Relaxed structures from a DFT study of Mg on Pd's site at the 1/2⟨110⟩ edge dislocation in Pd (Fm-3m)

They can include metastable forms and reference structures, such as a clean host or a free molecule. Learned potentials proposed many of the starting structures, and made any amorphous part.

The defect in the dipole's cell (MgPd743), relaxed in PBEsol with the first 506 atoms held:
744
Lattice="42.7653 0 0 0.0709 26.8455 2.3746 0 0 9.4982" pbc="T T T"
Pd 17.099 1.223 0.717
Pd 42.672 1.163 0.729
Pd 2.759 1.301 0.702
Pd 5.615 1.403 0.681
Pd 8.49 1.445 0.675
Pd 11.375 1.429 0.677
Pd 14.242 1.353 0.69
Pd 28.56 7.422 0.691
Pd 31.296 7.415 0.692
Pd 34.032 7.45 0.688
Pd 25.825 7.469 0.686
Pd 36.768 7.527 0.678
Pd 23.094 7.56 0.677
Pd 17.703 7.836 0.699
Pd 2.09 7.926 0.721
Pd 39.826 1.018 0.753
Pd 15.075 7.994 0.783
Pd 4.701 8.055 0.832
Pd 12.482 8.064 0.921
Pd 9.889 8.043 1.013
Pd 7.291 8.064 0.969
Pd 1.243 3.424 1.444
Pd 15.761 3.484 1.424
Pd 4.111 3.552 1.403
Pd 7.01 3.616 1.367
Pd 9.948 3.619 1.358
Pd 12.875 3.589 1.381
Pd 35.514 3.035 1.523
Pd 38.33 3.146 1.502
Pd 21.464 3.19 1.493
Pd 18.623 3.336 1.463
Pd 41.16 3.28 1.475
Pd 27.237 9.691 1.487
Pd 29.941 9.666 1.484
Pd 32.646 9.678 1.485
Pd 35.349 9.732 1.488
Pd 24.538 9.759 1.493
Pd 38.043 9.832 1.492
Pd 21.853 9.876 1.502
Pd 19.187 10.027 1.525
Pd 40.721 9.968 1.505
Pd 0.616 10.122 1.538
Pd 16.535 10.191 1.566
Pd 3.267 10.27 1.586
Pd 5.924 10.349 1.65
Pd 13.882 10.313 1.624
Pd 40.577 16.795 1.613
Pd 0.483 16.94 1.633
Pd 16.674 16.993 1.633
Pd 3.171 17.056 1.639
Pd 5.872 17.128 1.643
Pd 11.281 17.143 1.644
Pd 13.982 17.092 1.639
Pd 8.577 17.154 1.645
Pd 11.226 10.348 1.686
Pd 8.577 10.352 1.699
Pd 8.475 5.786 1.98
Pd 11.438 5.781 2
Pd 14.426 5.729 2.107
Pd 5.493 5.775 2.059
Pd 39.642 5.413 2.242
Pd 20.17 5.457 2.229
Pd 42.453 5.544 2.21
Pd 17.334 5.599 2.187
Pd 2.546 5.68 2.16
Pd 25.754 5.236 2.28
Pd 28.529 5.183 2.29
Pd 31.3 5.176 2.292
Pd 34.073 5.216 2.284
Pd 22.97 5.331 2.259
Pd 36.852 5.298 2.267
Pd 36.66 12.037 2.307
Pd 20.579 12.222 2.337
Pd 39.332 12.167 2.324
Pd 41.996 12.32 2.348
Pd 4.317 26.004 2.342
Pd 12.827 26.043 2.337
Pd 7.152 26.075 2.332
Pd 9.99 26.089 2.332
Pd 17.918 12.384 2.362
Pd 1.894 12.47 2.375
Pd 15.253 12.525 2.39
Pd 4.564 12.58 2.404
Pd 7.238 12.622 2.434
Pd 9.909 12.623 2.443
Pd 12.581 12.602 2.422
Pd 4.473 19.346 2.444
Pd 15.414 19.299 2.449
Pd 7.209 19.397 2.438
Pd 9.945 19.406 2.438
Pd 12.681 19.374 2.441
Pd 38.553 25.603 2.409
Pd 41.402 25.748 2.385
Pd 18.509 25.806 2.376
Pd 1.48 25.888 2.362
Pd 15.665 25.943 2.352
Pd 41.786 19.131 2.461
Pd 1.74 19.254 2.455
Pd 9.933 1.444 3.05
Pd 21.734 7.62 3.048
Pd 38.132 7.58 3.047
Pd 40.849 7.706 3.042
Pd 38.405 0.949 3.139
Pd 18.526 1.148 3.105
Pd 41.248 1.09 3.115
Pd 1.333 1.235 3.09
Pd 15.671 1.293 3.078
Pd 4.186 1.359 3.065
Pd 7.05 1.432 3.051
Pd 12.811 1.399 3.056
Pd 27.192 7.44 3.064
Pd 29.928 7.414 3.066
Pd 32.664 7.428 3.065
Pd 24.458 7.51 3.056
Pd 35.4 7.484 3.058
Pd 0.767 7.849 3.065
Pd 19.036 7.759 3.056
Pd 16.382 7.917 3.107
Pd 3.401 8 3.143
Pd 37.971 14.367 3.131
Pd 13.777 8.047 3.224
Pd 40.634 14.519 3.158
Pd 19.286 14.579 3.166
Pd 0.533 14.671 3.181
Pd 16.62 14.729 3.186
Pd 3.207 14.797 3.197
Pd 13.942 14.833 3.203
Pd 5.89 14.87 3.212
Pd 8.575 14.893 3.223
Pd 11.259 14.882 3.219
Pd 3.027 21.535 3.233
Pd 16.91 21.475 3.249
Pd 5.805 21.612 3.218
Pd 8.577 21.646 3.212
Pd 11.348 21.633 3.215
Pd 14.124 21.575 3.226
Pd 5.997 8.076 3.279
Pd 40.196 21.293 3.289
Pd 0.238 21.423 3.258
Pd 8.589 8.047 3.383
Pd 11.187 8.053 3.356
Pd 8.476 3.621 3.733
Pd 11.417 3.611 3.74
Pd 17.194 3.412 3.819
Pd 42.581 3.352 3.835
Pd 2.674 3.493 3.799
Pd 14.322 3.546 3.776
Pd 5.555 3.595 3.758
Pd 36.921 3.086 3.888
Pd 39.743 3.211 3.863
Pd 20.046 3.261 3.853
Pd 25.887 9.719 3.865
Pd 28.589 9.673 3.86
Pd 31.293 9.667 3.858
Pd 33.998 9.699 3.861
Pd 23.193 9.812 3.871
Pd 36.698 9.776 3.864
Pd 20.518 9.949 3.886
Pd 39.384 9.897 3.871
Pd 42.053 10.044 3.894
Pd 17.86 10.109 3.918
Pd 1.941 10.2 3.935
Pd 4.595 10.321 3.991
Pd 12.553 10.34 4.032
Pd 15.209 10.262 3.968
Pd 39.249 16.718 3.97
Pd 18.014 16.927 4.001
Pd 41.91 16.87 4
Pd 1.825 17.003 4.012
Pd 15.33 17.049 4.011
Pd 4.52 17.098 4.015
Pd 7.224 17.146 4.019
Pd 12.632 17.124 4.016
Pd 9.929 17.153 4.02
Pd 41.49 23.557 4.024
Pd 1.553 23.69 3.998
Pd 15.594 23.741 3.99
Pd 4.367 23.796 3.978
Pd 12.782 23.831 3.973
Pd 7.174 23.86 3.968
Pd 9.977 23.872 3.967
Pd 9.901 10.349 4.076
Pd 7.252 10.355 4.055
Pd 6.989 5.788 4.382
Pd 9.954 5.783 4.352
Pd 12.933 5.767 4.423
Pd 4.006 5.738 4.491
Pd 15.892 5.67 4.529
Pd 24.363 5.279 4.645
Pd 21.572 5.391 4.62
Pd 38.245 5.352 4.63
Pd 18.758 5.527 4.585
Pd 41.043 5.477 4.601
Pd 1.108 5.613 4.563
Pd 27.142 5.204 4.661
Pd 29.914 5.174 4.666
Pd 32.686 5.19 4.664
Pd 35.461 5.252 4.652
Pd 35.319 11.989 4.675
Pd 21.912 12.145 4.7
Pd 37.998 12.097 4.69
Pd 40.665 12.242 4.71
Pd 19.249 12.303 4.723
Pd 0.562 12.397 4.736
Pd 42.824 25.82 4.747
Pd 17.086 25.878 4.738
Pd 2.899 25.951 4.726
Pd 5.735 26.046 4.71
Pd 14.246 25.999 4.718
Pd 8.571 26.089 4.706
Pd 11.409 26.073 4.708
Pd 3.228 12.533 4.763
Pd 16.587 12.46 4.75
Pd 5.901 12.609 4.794
Pd 8.574 12.625 4.817
Pd 11.244 12.617 4.81
Pd 13.917 12.572 4.78
Pd 40.437 19.062 4.831
Pd 0.378 19.195 4.834
Pd 16.778 19.246 4.829
Pd 3.105 19.305 4.824
Pd 14.048 19.342 4.819
Pd 5.841 19.377 4.815
Pd 8.577 19.406 4.812
Pd 11.313 19.395 4.813
Pd 39.978 25.675 4.771
Pd 5.615 1.403 5.43
Pd 8.49 1.445 5.424
Pd 11.375 1.429 5.426
Pd 14.242 1.353 5.44
Pd 28.56 7.422 5.44
Pd 31.296 7.415 5.441
Pd 34.032 7.45 5.437
Pd 25.825 7.469 5.435
Pd 36.768 7.527 5.427
Pd 23.094 7.56 5.426
Pd 39.493 7.641 5.417
Pd 20.381 7.686 5.423
Pd 17.703 7.836 5.448
Pd 42.196 7.776 5.423
Pd 39.826 1.018 5.502
Pd 17.099 1.223 5.466
Pd 42.672 1.163 5.478
Pd 2.759 1.301 5.452
Pd 2.09 7.926 5.47
Pd 15.075 7.994 5.532
Pd 39.303 14.441 5.519
Pd 41.965 14.597 5.545
Pd 4.701 8.055 5.581
Pd 1.869 14.739 5.564
Pd 17.954 14.658 5.551
Pd 4.548 14.841 5.579
Pd 15.282 14.788 5.569
Pd 7.233 14.886 5.593
Pd 9.917 14.891 5.597
Pd 12.601 14.864 5.586
Pd 41.603 21.359 5.647
Pd 1.634 21.482 5.619
Pd 15.515 21.529 5.611
Pd 4.417 21.579 5.599
Pd 7.191 21.635 5.588
Pd 9.963 21.645 5.587
Pd 12.735 21.609 5.594
Pd 7.291 8.064 5.718
Pd 12.482 8.064 5.67
Pd 9.889 8.043 5.763
Pd 7.01 3.616 6.116
Pd 9.948 3.619 6.107
Pd 12.875 3.589 6.13
Pd 21.464 3.19 6.242
Pd 18.623 3.336 6.212
Pd 41.16 3.28 6.225
Pd 1.243 3.424 6.193
Pd 15.761 3.484 6.173
Pd 4.111 3.552 6.153
Pd 27.237 9.691 6.236
Pd 29.941 9.666 6.233
Pd 32.646 9.678 6.234
Pd 35.349 9.732 6.237
Pd 24.538 9.759 6.242
Pd 38.043 9.832 6.241
Pd 35.514 3.035 6.272
Pd 38.33 3.146 6.251
Pd 21.853 9.876 6.251
Pd 19.187 10.027 6.274
Pd 40.721 9.968 6.254
Pd 0.616 10.122 6.287
Pd 16.535 10.191 6.316
Pd 3.267 10.27 6.336
Pd 5.771 23.834 6.346
Pd 8.575 23.873 6.341
Pd 11.379 23.858 6.343
Pd 5.924 10.349 6.399
Pd 11.226 10.348 6.435
Pd 13.882 10.313 6.373
Pd 8.577 10.352 6.448
Pd 40.577 16.795 6.362
Pd 0.483 16.94 6.382
Pd 16.674 16.993 6.382
Pd 3.171 17.056 6.388
Pd 5.872 17.128 6.392
Pd 11.281 17.143 6.393
Pd 13.982 17.092 6.388
Pd 8.577 17.154 6.395
Pd 40.069 23.486 6.413
Pd 0.141 23.626 6.385
Pd 2.961 23.748 6.362
Pd 17.005 23.681 6.376
Pd 14.187 23.792 6.355
Pd 8.475 5.786 6.729
Pd 11.438 5.781 6.749
Pd 5.493 5.775 6.808
Pd 17.334 5.599 6.937
Pd 2.546 5.68 6.909
Pd 14.426 5.729 6.856
Pd 25.754 5.236 7.029
Pd 28.529 5.183 7.039
Pd 31.3 5.176 7.041
Pd 34.073 5.216 7.034
Pd 22.97 5.331 7.008
Pd 36.852 5.298 7.016
Pd 39.642 5.413 6.991
Pd 20.17 5.457 6.978
Pd 42.453 5.544 6.959
Pd 36.66 12.037 7.057
Pd 20.579 12.222 7.086
Pd 39.332 12.167 7.073
Pd 41.996 12.32 7.097
Pd 17.918 12.384 7.111
Pd 1.894 12.47 7.124
Pd 15.253 12.525 7.139
Pd 41.402 25.748 7.134
Pd 18.509 25.806 7.125
Pd 1.48 25.888 7.111
Pd 15.665 25.943 7.102
Pd 4.317 26.004 7.091
Pd 12.827 26.043 7.086
Pd 7.152 26.075 7.082
Pd 9.99 26.089 7.081
Pd 4.564 12.58 7.153
Pd 7.238 12.622 7.183
Pd 9.909 12.623 7.192
Pd 12.581 12.602 7.171
Pd 41.786 19.131 7.21
Pd 1.74 19.254 7.204
Pd 4.473 19.346 7.193
Pd 15.414 19.299 7.198
Pd 7.209 19.397 7.187
Pd 9.945 19.406 7.187
Pd 12.681 19.374 7.19
Pd 38.553 25.603 7.159
Pd 1.333 1.235 7.839
Pd 15.671 1.293 7.827
Pd 4.186 1.359 7.814
Pd 7.05 1.432 7.799
Pd 9.933 1.444 7.799
Pd 12.811 1.399 7.805
Pd 27.192 7.44 7.813
Pd 29.928 7.414 7.815
Pd 32.664 7.428 7.814
Pd 24.458 7.51 7.805
Pd 35.4 7.484 7.807
Pd 21.734 7.62 7.797
Pd 38.132 7.58 7.796
Pd 40.849 7.706 7.791
Pd 0.767 7.849 7.814
Pd 19.036 7.759 7.804
Pd 38.405 0.949 7.887
Pd 18.526 1.148 7.854
Pd 41.248 1.09 7.864
Pd 16.382 7.917 7.856
Pd 3.401 8 7.892
Pd 37.971 14.367 7.88
Pd 40.634 14.519 7.907
Pd 19.286 14.579 7.915
Pd 0.533 14.671 7.93
Pd 16.62 14.729 7.935
Pd 3.207 14.797 7.946
Pd 13.777 8.047 7.973
Pd 5.997 8.076 8.028
Pd 13.942 14.833 7.953
Pd 5.89 14.87 7.961
Pd 8.575 14.893 7.972
Pd 11.259 14.883 7.968
Pd 40.196 21.293 8.038
Pd 0.238 21.423 8.007
Pd 3.027 21.535 7.982
Pd 16.91 21.475 7.998
Pd 5.805 21.612 7.967
Pd 8.577 21.646 7.961
Pd 11.348 21.633 7.964
Pd 14.124 21.575 7.975
Pd 8.589 8.047 8.132
Pd 11.187 8.053 8.105
Pd 2.674 3.493 8.548
Pd 14.322 3.546 8.525
Pd 5.555 3.595 8.507
Pd 8.476 3.621 8.482
Pd 11.417 3.611 8.489
Pd 36.921 3.086 8.637
Pd 39.743 3.211 8.612
Pd 20.046 3.261 8.602
Pd 17.194 3.412 8.568
Pd 42.581 3.352 8.584
Pd 25.887 9.719 8.614
Pd 28.589 9.673 8.609
Pd 31.293 9.667 8.607
Pd 33.998 9.699 8.61
Pd 23.193 9.812 8.62
Pd 36.698 9.776 8.613
Pd 20.518 9.949 8.635
Pd 39.384 9.897 8.62
Pd 42.053 10.044 8.642
Pd 17.86 10.109 8.667
Pd 1.941 10.2 8.684
Pd 4.595 10.321 8.74
Pd 15.209 10.262 8.717
Pd 39.249 16.718 8.719
Pd 18.014 16.927 8.75
Pd 41.91 16.87 8.749
Pd 1.553 23.69 8.748
Pd 15.594 23.741 8.739
Pd 4.367 23.796 8.727
Pd 12.782 23.831 8.722
Pd 7.174 23.86 8.717
Pd 9.977 23.872 8.716
Pd 9.901 10.349 8.825
Pd 12.553 10.34 8.781
Pd 7.252 10.355 8.804
Pd 1.825 17.003 8.761
Pd 15.33 17.049 8.76
Pd 4.52 17.098 8.764
Pd 7.224 17.146 8.768
Pd 12.632 17.124 8.765
Pd 9.929 17.153 8.769
Pd 41.49 23.557 8.773
Pd 6.989 5.788 9.131
Pd 9.954 5.783 9.101
Pd 4.006 5.738 9.24
Pd 12.933 5.767 9.172
Pd 18.758 5.527 9.334
Pd 1.108 5.613 9.312
Pd 15.892 5.67 9.278
Pd 27.142 5.204 9.41
Pd 29.914 5.174 9.415
Pd 32.686 5.19 9.413
Pd 24.363 5.279 9.394
Pd 35.461 5.252 9.401
Pd 21.572 5.391 9.368
Pd 38.245 5.352 9.379
Pd 41.043 5.477 9.35
Pd 35.319 11.989 9.424
Pd 21.912 12.145 9.449
Pd 37.998 12.097 9.438
Pd 40.665 12.242 9.459
Pd 19.249 12.303 9.472
Pd 0.562 12.397 9.485
Pd 3.228 12.533 9.512
Pd 16.587 12.46 9.499
Pd 5.901 12.609 9.543
Pd 13.917 12.572 9.529
Pd 39.978 25.675 9.52
Pd 42.824 25.82 9.496
Pd 17.086 25.878 9.487
Pd 2.899 25.951 9.474
Pd 5.735 26.046 9.459
Pd 14.246 25.999 9.467
Pd 8.571 26.089 9.455
Pd 11.409 26.073 9.457
Pd 8.574 12.625 9.566
Pd 11.244 12.617 9.559
Pd 40.437 19.062 9.58
Pd 0.378 19.195 9.583
Pd 16.778 19.246 9.578
Pd 3.105 19.305 9.573
Pd 14.048 19.342 9.568
Pd 5.841 19.377 9.564
Pd 8.577 19.406 9.561
Pd 11.313 19.395 9.562
Pd 39.493 7.641 10.166
Pd 20.381 7.686 10.172
Pd 42.196 7.776 10.172
Pd 39.303 14.441 10.268
Pd 41.965 14.597 10.294
Pd 1.869 14.739 10.313
Pd 17.954 14.658 10.3
Pd 4.548 14.841 10.328
Pd 15.282 14.788 10.318
Pd 7.233 14.886 10.342
Pd 9.917 14.891 10.346
Pd 12.601 14.864 10.335
Pd 4.417 21.579 10.348
Pd 7.191 21.635 10.337
Pd 9.963 21.645 10.336
Pd 12.735 21.609 10.343
Pd 41.603 21.359 10.396
Pd 1.634 21.482 10.368
Pd 15.515 21.529 10.36
Pd 0.141 23.626 11.134
Pd 2.961 23.748 11.111
Pd 17.005 23.681 11.125
Pd 5.771 23.834 11.095
Pd 14.187 23.792 11.104
Pd 8.575 23.873 11.09
Pd 11.379 23.858 11.092
Pd 40.069 23.486 11.162
Pd 19.952 1.072 0.743
Pd 28.477 0.735 0.794
Pd 31.313 0.732 0.794
Pd 25.641 0.809 0.784
Pd 34.149 0.784 0.79
Pd 22.801 0.927 0.767
Pd 36.986 0.885 0.775
Pd 29.903 2.945 1.536
Pd 27.101 2.98 1.53
Pd 32.706 2.966 1.533
Pd 24.29 3.067 1.515
Pd 24.656 16.545 1.534
Pd 27.312 16.47 1.472
Pd 32.612 16.46 1.459
Pd 35.27 16.51 1.521
Pd 37.922 16.639 1.574
Pd 22.005 16.694 1.583
Pd 19.348 16.853 1.616
Pd 28.669 18.777 2.132
Pd 31.264 18.762 2.133
Pd 33.858 18.743 2.249
Pd 28.608 11.933 2.286
Pd 31.293 11.926 2.283
Pd 25.925 11.976 2.301
Pd 33.978 11.956 2.294
Pd 23.246 12.076 2.317
Pd 26.084 18.766 2.272
Pd 36.458 18.839 2.376
Pd 23.479 18.888 2.392
Pd 20.829 19.044 2.446
Pd 39.098 18.989 2.443
Pd 27.083 25.401 2.446
Pd 32.838 25.394 2.448
Pd 24.22 25.512 2.424
Pd 35.702 25.476 2.435
Pd 21.361 25.655 2.4
Pd 18.135 19.184 2.456
Pd 29.956 25.364 2.452
Pd 21.376 0.998 3.131
Pd 27.286 14.211 3.083
Pd 29.957 14.192 3.064
Pd 32.63 14.196 3.075
Pd 35.303 14.249 3.103
Pd 24.611 14.28 3.112
Pd 21.947 14.418 3.14
Pd 29.895 0.728 3.169
Pd 27.059 0.767 3.165
Pd 32.737 0.757 3.171
Pd 35.569 0.83 3.159
Pd 24.217 0.868 3.153
Pd 22.537 21.207 3.318
Pd 37.354 21.157 3.333
Pd 19.707 21.347 3.278
Pd 25.448 21.078 3.397
Pd 34.435 21.052 3.422
Mg 28.463 21.02 3.508
Pd 31.449 21.028 3.511
Pd 28.64 16.473 3.817
Pd 31.287 16.46 3.811
Pd 31.304 2.95 3.91
Pd 25.697 3.018 3.899
Pd 28.503 2.956 3.909
Pd 34.11 2.996 3.904
Pd 22.879 3.125 3.88
Pd 25.983 16.491 3.877
Pd 33.942 16.473 3.864
Pd 23.33 16.612 3.934
Pd 36.597 16.567 3.924
Pd 20.678 16.774 3.976
Pd 21.261 23.469 4.044
Pd 18.418 23.615 4.015
Pd 27.024 23.207 4.118
Pd 29.948 23.186 4.14
Pd 32.886 23.208 4.127
Pd 24.13 23.324 4.078
Pd 35.783 23.284 4.093
Pd 38.646 23.415 4.055
Pd 29.973 18.776 4.492
Pd 27.372 18.746 4.573
Pd 32.567 18.743 4.555
Pd 27.266 11.949 4.667
Pd 29.951 11.926 4.657
Pd 32.635 11.936 4.662
Pd 24.584 12.018 4.683
Pd 24.784 18.811 4.712
Pd 35.157 18.775 4.692
Pd 37.772 18.913 4.792
Pd 22.16 18.967 4.8
Pd 19.487 19.117 4.83
Pd 28.516 25.376 4.825
Pd 31.411 25.387 4.828
Pd 34.274 25.429 4.818
Pd 25.64 25.464 4.814
Pd 37.129 25.536 4.797
Pd 22.789 25.582 4.787
Pd 19.934 25.731 4.762
Pd 28.622 14.197 5.444
Pd 31.293 14.192 5.44
Pd 28.477 0.74 5.54
Pd 31.313 0.732 5.544
Pd 25.641 0.808 5.534
Pd 34.151 0.785 5.541
Pd 22.799 0.928 5.517
Pd 36.986 0.885 5.525
Pd 19.952 1.072 5.493
Pd 25.948 14.234 5.473
Pd 33.966 14.216 5.463
Pd 23.278 14.343 5.501
Pd 36.638 14.301 5.492
Pd 20.617 14.498 5.528
Pd 18.306 21.413 5.637
Pd 23.986 21.137 5.721
Pd 35.902 21.096 5.746
Pd 38.781 21.224 5.683
Pd 21.119 21.278 5.67
Pd 26.962 21.036 5.838
Pd 32.933 21.033 5.846
Pd 29.966 21.032 5.907
Pd 27.312 16.464 6.222
Pd 29.961 16.466 6.18
Pd 32.612 16.462 6.208
Pd 29.904 2.945 6.285
Pd 27.101 2.98 6.28
Pd 32.706 2.965 6.283
Pd 24.29 3.066 6.265
Pd 24.656 16.542 6.282
Pd 35.27 16.51 6.271
Pd 37.922 16.639 6.323
Pd 22.005 16.694 6.332
Pd 19.349 16.853 6.366
Pd 37.216 23.345 6.448
Pd 22.693 23.394 6.434
Pd 19.838 23.543 6.404
Pd 28.481 23.192 6.505
Pd 31.428 23.198 6.51
Pd 34.34 23.236 6.486
Pd 25.571 23.259 6.47
Pd 28.671 18.768 6.883
Pd 31.269 18.764 6.88
Pd 28.608 11.932 7.035
Pd 31.293 11.927 7.032
Pd 25.924 11.975 7.05
Pd 33.978 11.956 7.043
Pd 33.858 18.746 6.997
Pd 26.082 18.759 7.016
Pd 23.246 12.076 7.066
Pd 36.457 18.838 7.125
Pd 23.481 18.888 7.139
Pd 21.361 25.655 7.149
Pd 20.831 19.044 7.195
Pd 39.098 18.989 7.192
Pd 18.136 19.184 7.206
Pd 27.08 25.406 7.192
Pd 29.959 25.369 7.197
Pd 32.841 25.396 7.2
Pd 24.217 25.513 7.175
Pd 35.701 25.477 7.184
Pd 27.285 14.206 7.833
Pd 29.957 14.19 7.813
Pd 32.629 14.197 7.824
Pd 29.894 0.726 7.919
Pd 27.06 0.765 7.915
Pd 32.73 0.75 7.917
Pd 35.567 0.829 7.909
Pd 24.223 0.862 7.9
Pd 21.377 0.998 7.88
Pd 35.303 14.25 7.853
Pd 24.612 14.281 7.862
Pd 21.947 14.418 7.889
Pd 19.71 21.347 8.027
Pd 25.435 21.075 8.142
Pd 22.543 21.207 8.067
Pd 37.349 21.157 8.083
Pd 34.425 21.053 8.173
Pd 28.468 21.032 8.255
Pd 31.469 21.029 8.263
Pd 25.697 3.017 8.648
Pd 22.88 3.124 8.628
Pd 25.983 16.492 8.628
Pd 28.639 16.464 8.567
Pd 31.287 16.459 8.561
Pd 33.941 16.474 8.613
Pd 31.304 2.948 8.659
Pd 28.502 2.955 8.658
Pd 34.109 2.995 8.653
Pd 23.33 16.614 8.683
Pd 36.597 16.567 8.673
Pd 20.679 16.775 8.725
Pd 24.126 23.323 8.83
Pd 35.781 23.284 8.843
Pd 38.645 23.414 8.804
Pd 21.263 23.469 8.793
Pd 18.419 23.614 8.764
Pd 27.016 23.212 8.866
Pd 29.956 23.187 8.888
Pd 32.894 23.21 8.881
Pd 29.971 18.768 9.237
Pd 27.377 18.746 9.316
Pd 32.564 18.743 9.307
Pd 27.266 11.948 9.417
Pd 29.95 11.924 9.406
Pd 32.636 11.935 9.411
Pd 24.584 12.018 9.432
Pd 35.154 18.777 9.442
Pd 24.787 18.812 9.463
Pd 37.77 18.913 9.541
Pd 22.164 18.968 9.55
Pd 37.128 25.536 9.546
Pd 22.79 25.581 9.537
Pd 19.935 25.731 9.512
Pd 19.489 19.117 9.578
Pd 28.517 25.383 9.565
Pd 31.398 25.371 9.575
Pd 34.273 25.429 9.569
Pd 25.651 25.45 9.561
Pd 25.947 14.235 10.222
Pd 28.622 14.195 10.194
Pd 31.294 14.187 10.188
Pd 33.967 14.215 10.212
Pd 36.639 14.301 10.241
Pd 23.278 14.344 10.25
Pd 20.616 14.498 10.277
Pd 38.782 21.224 10.431
Pd 21.12 21.278 10.42
Pd 18.306 21.413 10.385
Pd 23.989 21.137 10.478
Pd 35.902 21.096 10.495
Pd 26.953 21.037 10.569
Pd 29.956 21.024 10.641
Pd 32.93 21.031 10.608
Pd 29.964 16.458 10.931
Pd 34.34 23.235 11.238
Pd 25.575 23.256 11.226
Pd 37.216 23.345 11.197
Pd 22.693 23.393 11.186
Pd 19.838 23.543 11.153
Pd 28.482 23.186 11.255
Pd 31.419 23.19 11.264
